Relaxed structures from a DFT study of a vacancy of Ga next to interstitial H in Ga2O3 (C2/m); on the Ga site with 4 O at a mean 1.84 Å

They can include metastable forms, forms that only their symmetry keeps from distorting, and reference structures, such as a clean host or a free molecule. Many lattices were held, and may come from another functional. Learned potentials proposed many of the starting structures, and made any amorphous part.

A supercell with the defect (67 Ga, 1 H and 102 O atoms, charge -1, net moment 1 μB), relaxed in HSE06:
170
Lattice="-3.3507 -4.5598 -11.2842 -1.3888 -12.1593 5.641 -10.8679 6.0797 -5.6454" pbc="T T T"
Ga -14.201 1.52 -16.876
Ga -13.543 -1.375 -15.288
O -13.083 -4.571 -13.497
O -13.102 -1.506 -13.498
O -12.996 1.514 -13.419
Ga -10.175 -0.004 -12.953
Ga -10.143 -3.053 -12.941
O -9.143 -4.561 -12.652
O -9.184 -1.515 -12.656
Ga -13.402 -3.051 -12.362
Ga -13.422 -6.103 -12.33
Ga -13.432 -0.047 -12.287
O -11.51 -6.069 -11.663
O -11.516 -3.034 -11.664
O -11.529 0.016 -11.662
O -5.37 -4.56 -11.491
O -13.561 -7.597 -10.923
O -7.463 -6.099 -10.918
O -13.572 -4.567 -10.93
O -7.463 -3.018 -10.92
O -13.572 -1.525 -10.91
Ga -11.697 -7.603 -10.254
Ga -11.688 -4.561 -10.253
Ga -11.795 -10.641 -10.239
Ga -5.609 -6.057 -10.171
Ga -5.609 -3.066 -10.173
Ga -11.678 -1.517 -10.233
Ga -11.686 1.535 -10.208
O -3.706 -5.991 -9.963
O -9.786 -7.6 -9.913
O -9.781 -4.553 -9.912
O -9.774 -1.508 -9.916
O -9.77 1.523 -9.924
Ga -8.813 -9.131 -9.633
Ga -8.799 -6.079 -9.631
Ga -8.791 -3.036 -9.626
Ga -8.776 0.007 -9.622
O -12.031 -12.164 -9.081
O -12.039 -9.116 -9.084
O -5.919 -7.607 -9.057
O -12.018 -6.074 -9.09
O -12.021 -3.035 -9.086
O -5.925 -1.516 -9.06
O -12.018 0.009 -9.077
O -11.986 3.076 -9.066
O -6.051 -4.561 -8.99
O -8.344 -12.152 -7.862
O -8.346 -9.125 -7.856
O -8.354 -6.08 -7.854
O -8.36 -3.021 -7.844
O -8.349 0.021 -7.842
Ga -5.42 -10.692 -7.302
Ga -11.561 -9.119 -7.322
Ga -5.427 -7.624 -7.3
Ga -11.557 -6.071 -7.323
Ga -5.444 -4.569 -7.288
Ga -11.561 -3.014 -7.313
Ga -5.439 -1.52 -7.299
Ga -11.565 0.06 -7.298
Ga -11.55 3.19 -7.269
O -4.459 -12.228 -7.021
O -10.585 -10.639 -7.014
O -4.45 -9.149 -7.004
O -10.584 -7.599 -7.017
O -4.447 -6.085 -7.013
O -10.584 -4.544 -7.016
O -4.451 -3.05 -7.016
O -10.593 -1.484 -7.02
O -10.597 1.594 -7.025
O -10.534 4.674 -6.961
Ga -8.653 -13.677 -6.693
Ga -8.665 -10.645 -6.693
Ga -8.663 -7.603 -6.703
Ga -8.664 -4.554 -6.7
Ga -8.68 -1.5 -6.686
Ga -8.694 1.549 -6.675
Ga -2.57 -3.003 -6.645
O -6.79 -13.668 -6.015
O -6.768 -10.648 -6.013
O -12.913 -9.137 -6.025
O -6.772 -7.607 -6.013
O -12.907 -6.088 -6.038
O -6.781 -4.557 -5.991
O -6.78 -1.516 -6.006
O -6.78 1.513 -6.01
O -8.83 -12.149 -5.279
O -8.824 -9.122 -5.285
O -8.822 -6.08 -5.304
O -8.832 -3.028 -5.28
O -2.699 -1.515 -5.27
O -8.839 0.01 -5.276
O -8.824 3.035 -5.272
O -2.708 -4.551 -5.241
Ga -6.916 -12.188 -4.612
Ga -6.928 -9.138 -4.603
Ga -13.05 -7.609 -4.62
Ga -6.944 -6.084 -4.593
Ga -6.943 -3.034 -4.59
Ga -6.94 0.007 -4.595
Ga -6.956 3.039 -4.598
O -5.095 -15.288 -4.325
O -5.014 -12.233 -4.258
O -5.017 -9.154 -4.269
O -11.15 -7.597 -4.289
O -5.025 -6.096 -4.278
O -11.153 -4.547 -4.288
O -5.023 -3.035 -4.275
O -11.156 -1.489 -4.283
O -5.02 0.003 -4.274
O -11.148 1.589 -4.261
Ga -4.057 -13.83 -4.007
Ga -4.046 -10.699 -3.991
Ga -10.167 -9.12 -3.994
Ga -4.052 -7.625 -3.967
Ga -10.167 -6.07 -4.015
Ga -4.059 -4.567 -3.96
Ga -10.179 -3.013 -3.993
Ga -4.04 -1.515 -3.964
Ga -10.187 0.054 -3.986
O -7.263 -10.658 -3.447
O -7.251 -7.616 -3.448
O -7.253 -4.557 -3.438
O -7.264 -1.512 -3.434
O -7.268 1.514 -3.428
O -9.573 -6.08 -2.306
O -3.618 -13.706 -2.216
O -3.586 -10.644 -2.215
O -9.694 -9.122 -2.228
O -3.588 -7.604 -2.197
O -3.595 -4.567 -2.197
O -9.698 -3.036 -2.231
O -3.567 -1.523 -2.202
O -3.574 1.525 -2.208
Ga -6.833 -10.644 -1.667
Ga -6.823 -7.602 -1.664
Ga -6.815 -4.561 -1.658
Ga -6.799 -1.508 -1.657
O -5.839 -12.162 -1.366
O -5.838 -9.128 -1.377
O -5.831 -6.086 -1.378
O -5.827 -3.04 -1.378
O -11.924 -4.674 -1.324
Ga -3.923 -12.163 -1.08
Ga -10.011 -7.571 -1.121
Ga -10.011 -4.586 -1.125
Ga -3.932 -9.124 -1.047
Ga -3.924 -6.079 -1.029
Ga -3.916 -3.038 -1.035
Ga -3.816 0.002 -1.046
O -2.036 -9.112 -0.369
O -8.153 -7.618 -0.372
O -2.036 -6.071 -0.357
O -8.153 -4.544 -0.373
O -2.054 -3.048 -0.365
O -10.239 -6.08 0.201
O -4.084 -10.638 0.359
O -4.094 -7.603 0.379
O -4.101 -4.573 0.375
Ga -2.189 -10.609 1.018
Ga -2.186 -4.539 1.043
Ga -2.205 -7.596 1.076
O -6.425 -9.126 1.368
O -6.469 -6.078 1.362
Ga -5.424 -10.635 1.662
Ga -5.469 -7.586 1.652
O -2.535 -12.15 2.139
O -2.505 -9.138 2.221
O -2.523 -6.072 2.209
H -2.059 -12.144 2.987
Ga -2.063 -9.262 4.013
